Relaxed structures from a DFT study of As on Ir's site in Ir (Fm-3m)

They can include metastable forms and reference structures, such as a clean host or a free molecule. Learned potentials proposed many of the starting structures, and made any amorphous part.

A periodic cell (AsIr215), relaxed in r2SCAN:
216
Lattice="0 11.5368 11.5368 11.5368 0 11.5368 11.5368 11.5368 0" pbc="T T T"
As 0 0 0
Ir 1.932 1.932 0
Ir 3.857 3.857 0
Ir 5.768 5.768 0
Ir 7.68 7.68 0
Ir 9.605 9.605 0
Ir 1.932 0 1.932
Ir 0 1.932 1.932
Ir 3.847 1.925 1.925
Ir 1.925 3.847 1.925
Ir 5.77 3.845 1.925
Ir 3.845 5.77 1.925
Ir 7.692 5.767 1.925
Ir 5.767 7.692 1.925
Ir 9.612 7.69 1.925
Ir 7.69 9.612 1.925
Ir 11.537 9.605 1.932
Ir 9.605 11.537 1.932
Ir 1.925 1.925 3.847
Ir 5.77 1.925 3.845
Ir 3.845 3.845 3.845
Ir 7.691 3.846 3.846
Ir 1.925 5.77 3.845
Ir 5.768 5.768 3.846
Ir 9.612 5.767 3.845
Ir 3.846 7.691 3.846
Ir 7.692 7.692 3.845
Ir 5.767 9.612 3.845
Ir 9.612 9.612 3.847
Ir 11.537 11.537 3.835
Ir 3.857 0 3.857
Ir 0 3.857 3.857
Ir 11.537 7.68 3.857
Ir 7.68 11.537 3.857
Ir 5.768 0 5.768
Ir 3.845 1.925 5.77
Ir 7.692 1.925 5.767
Ir 1.925 3.845 5.77
Ir 5.768 3.846 5.768
Ir 9.612 3.845 5.767
Ir 0 5.768 5.768
Ir 3.846 5.768 5.768
Ir 7.691 5.768 5.768
Ir 11.537 5.768 5.768
Ir 1.925 7.692 5.767
Ir 5.768 7.691 5.768
Ir 9.612 7.692 5.77
Ir 13.462 7.692 5.77
Ir 3.845 9.612 5.767
Ir 7.692 9.612 5.77
Ir 11.537 9.615 5.767
Ir 15.382 9.612 5.77
Ir 5.768 11.537 5.768
Ir 9.615 11.537 5.767
Ir 13.459 11.537 5.767
Ir 7.692 13.462 5.77
Ir 11.537 13.459 5.767
Ir 9.612 15.382 5.77
Ir 7.68 0 7.68
Ir 5.767 1.925 7.692
Ir 9.612 1.925 7.69
Ir 3.846 3.846 7.691
Ir 7.692 3.845 7.692
Ir 11.537 3.857 7.68
Ir 1.925 5.767 7.692
Ir 5.768 5.768 7.691
Ir 9.612 5.77 7.692
Ir 13.462 5.77 7.692
Ir 0 7.68 7.68
Ir 3.845 7.692 7.692
Ir 7.691 7.691 7.691
Ir 11.537 7.692 7.692
Ir 15.383 7.691 7.691
Ir 1.925 9.612 7.69
Ir 5.77 9.612 7.692
Ir 9.614 9.614 7.691
Ir 13.459 9.614 7.691
Ir 17.304 9.612 7.692
Ir 3.857 11.537 7.68
Ir 7.692 11.537 7.692
Ir 11.537 11.537 7.691
Ir 15.381 11.537 7.692
Ir 5.77 13.462 7.692
Ir 9.614 13.459 7.691
Ir 13.459 13.459 7.691
Ir 7.691 15.383 7.691
Ir 11.537 15.381 7.692
Ir 9.612 17.304 7.692
Ir 9.605 0 9.605
Ir 7.69 1.925 9.612
Ir 11.537 1.932 9.605
Ir 5.767 3.845 9.612
Ir 9.612 3.847 9.612
Ir 3.845 5.767 9.612
Ir 7.692 5.77 9.612
Ir 11.537 5.767 9.615
Ir 15.382 5.77 9.612
Ir 1.925 7.69 9.612
Ir 5.77 7.692 9.612
Ir 9.614 7.691 9.614
Ir 13.459 7.691 9.614
Ir 17.304 7.692 9.612
Ir 0 9.605 9.605
Ir 3.847 9.612 9.612
Ir 7.691 9.614 9.614
Ir 11.537 9.614 9.614
Ir 15.382 9.614 9.614
Ir 1.932 11.537 9.605
Ir 5.767 11.537 9.615
Ir 9.614 11.537 9.614
Ir 13.46 11.537 9.614
Ir 17.307 11.537 9.615
Ir 7.691 13.459 9.614
Ir 11.537 13.46 9.614
Ir 15.382 13.459 9.614
Ir 5.77 15.382 9.612
Ir 9.614 15.382 9.614
Ir 13.459 15.382 9.614
Ir 7.692 17.304 9.612
Ir 11.537 17.307 9.615
Ir 9.605 1.932 11.537
Ir 11.537 3.835 11.537
Ir 7.68 3.857 11.537
Ir 5.768 5.768 11.537
Ir 9.615 5.767 11.537
Ir 13.459 5.767 11.537
Ir 3.857 7.68 11.537
Ir 7.692 7.692 11.537
Ir 11.537 7.691 11.537
Ir 15.381 7.692 11.537
Ir 1.932 9.605 11.537
Ir 5.767 9.615 11.537
Ir 9.614 9.614 11.537
Ir 13.46 9.614 11.537
Ir 17.307 9.615 11.537
Ir 3.835 11.537 11.537
Ir 7.691 11.537 11.537
Ir 11.537 11.537 11.537
Ir 15.382 11.537 11.537
Ir 19.238 11.537 11.537
Ir 5.767 13.459 11.537
Ir 9.614 13.46 11.537
Ir 13.46 13.46 11.537
Ir 17.307 13.459 11.537
Ir 7.692 15.381 11.537
Ir 11.537 15.382 11.537
Ir 15.381 15.381 11.537
Ir 9.615 17.307 11.537
Ir 13.459 17.307 11.537
Ir 11.537 19.238 11.537
Ir 7.692 5.77 13.462
Ir 11.537 5.767 13.459
Ir 5.77 7.692 13.462
Ir 9.614 7.691 13.459
Ir 13.459 7.691 13.459
Ir 7.691 9.614 13.459
Ir 11.537 9.614 13.46
Ir 15.382 9.614 13.459
Ir 5.767 11.537 13.459
Ir 9.614 11.537 13.46
Ir 13.46 11.537 13.46
Ir 17.307 11.537 13.459
Ir 7.691 13.459 13.459
Ir 11.537 13.46 13.46
Ir 15.382 13.459 13.459
Ir 19.227 13.462 13.462
Ir 9.614 15.382 13.459
Ir 13.459 15.382 13.459
Ir 17.304 15.382 13.462
Ir 21.149 15.383 13.462
Ir 11.537 17.307 13.459
Ir 15.382 17.304 13.462
Ir 13.462 19.227 13.462
Ir 15.383 21.149 13.462
Ir 9.612 5.77 15.382
Ir 7.691 7.691 15.383
Ir 11.537 7.692 15.381
Ir 5.77 9.612 15.382
Ir 9.614 9.614 15.382
Ir 13.459 9.614 15.382
Ir 7.692 11.537 15.381
Ir 11.537 11.537 15.382
Ir 15.381 11.537 15.381
Ir 9.614 13.459 15.382
Ir 13.459 13.459 15.382
Ir 17.304 13.462 15.382
Ir 21.149 13.462 15.383
Ir 11.537 15.381 15.381
Ir 15.383 15.383 15.383
Ir 19.228 15.382 15.382
Ir 13.462 17.304 15.382
Ir 17.305 17.305 15.383
Ir 15.382 19.228 15.382
Ir 13.462 21.149 15.383
Ir 9.612 7.692 17.304
Ir 7.692 9.612 17.304
Ir 11.537 9.615 17.307
Ir 9.615 11.537 17.307
Ir 13.459 11.537 17.307
Ir 11.537 13.459 17.307
Ir 15.382 13.462 17.304
Ir 13.462 15.382 17.304
Ir 17.305 15.383 17.305
Ir 15.383 17.305 17.305
Ir 19.227 17.305 17.305
Ir 17.305 19.227 17.305
Ir 11.537 11.537 19.238
Ir 13.462 13.462 19.227
Ir 15.382 15.382 19.228
Ir 17.305 17.305 19.227
Ir 19.228 19.228 19.228
Ir 21.149 21.149 19.227
Ir 15.383 13.462 21.149
Ir 13.462 15.383 21.149
Ir 21.149 19.227 21.149
Ir 19.227 21.149 21.149
